Relaxed structures: Ag(111) on N-ended TaN(11−21) (ε-TaN structure)

The metal film is strained to fit the substrate, and the learned potential PET-MAD placed it. DFT then relaxed the substrate's upper half and the film's two nearest planes, with the rest of the film rigid.

The substrate's slab alone (30 N and 30 Ta atoms), relaxed in r2SCAN+rVV10:
60
Lattice="5.9465 0 0 1.6911 11.7721 0 0 0 28.7052" pbc="T T F"
N 3.052 0.586 5.503
Ta 0.936 1.137 5.502
N 5.776 2.947 5.5
Ta 5.533 5.121 5.502
N 3.898 6.472 5.503
Ta 1.782 7.023 5.502
N 6.622 8.833 5.5
Ta 6.379 11.007 5.502
N 1.604 5.009 5.946
N 2.45 10.895 5.946
Ta 4.017 2.227 6.273
Ta 4.863 8.114 6.273
Ta 0.992 3.452 7.27
Ta 3.235 5.393 7.268
Ta 1.837 9.338 7.27
Ta 4.081 11.279 7.268
N 1.209 1.311 7.514
N 5.324 4.874 7.514
N 2.055 7.197 7.514
N 6.17 10.76 7.514
N 3.093 3.297 7.776
N 3.938 9.183 7.776
Ta 5.368 0.669 8.24
Ta 6.213 6.555 8.24
Ta 2.4 1.805 9.216
Ta 4.664 3.767 9.216
Ta 3.246 7.691 9.216
Ta 5.51 9.653 9.216
N 0.802 3.241 9.424
N 3.469 5.553 9.424
N 1.648 9.127 9.424
N 4.315 11.439 9.424
N 4.484 1.687 9.768
N 5.33 7.573 9.768
Ta 1.69 4.901 10.212
Ta 2.535 10.787 10.214
Ta 3.841 0.141 11.139
Ta 6.111 2.102 11.135
Ta 4.692 6.025 11.137
Ta 6.958 7.988 11.135
N 4.858 3.914 11.337
N 5.701 9.801 11.337
N 2.227 1.568 11.384
N 3.077 7.455 11.388
N 5.894 0.075 11.77
N 6.745 5.96 11.77
Ta 3.082 3.235 12.155
Ta 3.934 9.116 12.176
Ta 2.492 6.08 13.049
Ta 1.637 0.191 13.055
Ta 6.057 4.23 13.135
Ta 6.891 10.122 13.126
N 4.519 5.83 13.297
N 5.355 11.733 13.298
Ta 5.021 1.423 13.619
N 2.104 4.219 13.559
Ta 5.863 7.302 13.61
N 2.936 10.107 13.568
N 5.006 3.167 14.326
N 5.786 9.066 14.282

The strained film alone (40 Ag atoms), relaxed in r2SCAN+rVV10:
40
Lattice="5.9465 0 0 1.6911 11.7721 0 0 0 28.7052" pbc="T T F"
Ag 0.877 1.6 16.012
Ag 3.85 1.599 16.009
Ag 2.407 3.953 16.003
Ag 5.378 3.955 16.005
Ag 0.962 6.308 16.005
Ag 3.933 6.309 16.005
Ag 2.489 8.661 15.999
Ag 5.461 8.663 16.006
Ag 4.014 11.017 16.004
Ag 6.988 11.017 16.005
Ag 2.358 2.228 18.386
Ag 5.333 2.227 18.384
Ag 0.912 4.582 18.384
Ag 3.886 4.581 18.384
Ag 2.44 6.935 18.387
Ag 5.414 6.937 18.384
Ag 3.966 9.29 18.383
Ag 6.942 9.29 18.383
Ag 2.522 11.645 18.385
Ag 5.496 11.644 18.384
Ag 2.313 0.473 20.767
Ag 5.287 0.473 20.767
Ag 0.868 2.828 20.767
Ag 3.841 2.828 20.767
Ag 2.395 5.182 20.767
Ag 5.368 5.182 20.767
Ag 3.923 7.537 20.767
Ag 6.896 7.537 20.767
Ag 2.477 9.891 20.767
Ag 5.45 9.891 20.767
Ag 0.84 1.258 23.12
Ag 3.814 1.258 23.12
Ag 2.368 3.612 23.12
Ag 5.341 3.612 23.12
Ag 0.922 5.967 23.12
Ag 3.896 5.967 23.12
Ag 2.45 8.321 23.12
Ag 5.423 8.321 23.12
Ag 3.977 10.676 23.12
Ag 6.951 10.676 23.12

The substrate's slab alone (30 N and 30 Ta atoms), relaxed in r2SCAN+rVV10:
60
Lattice="5.9465 0 0 1.6911 11.7721 0 0 0 28.7052" pbc="T T F"
N 3.052 0.586 5.503
Ta 0.936 1.137 5.502
N 5.776 2.947 5.5
Ta 5.533 5.121 5.502
N 3.898 6.472 5.503
Ta 1.782 7.023 5.502
N 6.622 8.833 5.5
Ta 6.379 11.007 5.502
N 1.604 5.009 5.946
N 2.45 10.895 5.946
Ta 4.017 2.227 6.273
Ta 4.863 8.114 6.273
Ta 0.992 3.452 7.27
Ta 3.235 5.393 7.268
Ta 1.837 9.338 7.27
Ta 4.081 11.279 7.268
N 1.209 1.311 7.514
N 5.324 4.874 7.514
N 2.055 7.197 7.514
N 6.17 10.76 7.514
N 3.093 3.297 7.776
N 3.938 9.183 7.776
Ta 5.368 0.669 8.24
Ta 6.213 6.555 8.24
Ta 2.4 1.805 9.216
Ta 4.664 3.767 9.216
Ta 3.246 7.691 9.216
Ta 5.51 9.653 9.216
N 0.802 3.241 9.424
N 3.469 5.553 9.424
N 1.648 9.127 9.424
N 4.315 11.439 9.424
N 4.484 1.687 9.768
N 5.33 7.573 9.768
Ta 1.689 4.9 10.219
Ta 2.535 10.787 10.219
Ta 3.845 0.139 11.139
Ta 6.112 2.103 11.135
Ta 4.69 6.025 11.139
Ta 6.958 7.989 11.135
N 4.857 3.913 11.339
N 5.702 9.8 11.339
N 2.229 1.566 11.388
N 3.075 7.452 11.388
N 5.895 0.076 11.774
N 6.741 5.962 11.774
Ta 3.085 3.231 12.165
Ta 3.931 9.117 12.165
Ta 1.643 0.186 13.054
Ta 6.051 4.229 13.135
Ta 2.489 6.072 13.054
Ta 6.897 10.115 13.135
N 4.514 5.834 13.3
N 5.36 11.72 13.3
Ta 5.023 1.413 13.617
N 2.098 4.216 13.565
Ta 5.869 7.299 13.617
N 2.944 10.102 13.565
N 4.994 3.162 14.316
N 5.839 9.048 14.316

The strained film alone (40 Ag atoms), relaxed in r2SCAN+rVV10:
40
Lattice="5.9465 0 0 1.6911 11.7721 0 0 0 28.7052" pbc="T T F"
Ag 1.81 1.235 16.342
Ag 4.783 1.235 16.342
Ag 3.338 3.589 16.342
Ag 6.311 3.589 16.342
Ag 1.892 5.944 16.342
Ag 4.865 5.944 16.342
Ag 3.419 8.298 16.342
Ag 6.393 8.298 16.342
Ag 1.974 10.653 16.342
Ag 4.947 10.653 16.342
Ag 0.317 1.896 18.719
Ag 3.291 1.896 18.719
Ag 1.845 4.25 18.719
Ag 4.818 4.25 18.719
Ag 3.372 6.605 18.719
Ag 6.346 6.605 18.719
Ag 1.927 8.959 18.719
Ag 4.9 8.959 18.719
Ag 3.454 11.314 18.719
Ag 6.427 11.314 18.719
Ag 0.272 0.195 21.1
Ag 3.245 0.195 21.1
Ag 1.799 2.549 21.1
Ag 4.772 2.549 21.1
Ag 3.327 4.903 21.1
Ag 6.3 4.903 21.1
Ag 1.881 7.258 21.1
Ag 4.854 7.258 21.1
Ag 3.409 9.612 21.1
Ag 6.382 9.612 21.1
Ag 1.772 0.979 23.453
Ag 4.745 0.979 23.453
Ag 3.299 3.334 23.453
Ag 6.273 3.334 23.453
Ag 1.854 5.688 23.453
Ag 4.827 5.688 23.453
Ag 3.381 8.043 23.453
Ag 6.354 8.043 23.453
Ag 1.935 10.397 23.453
Ag 4.909 10.397 23.453
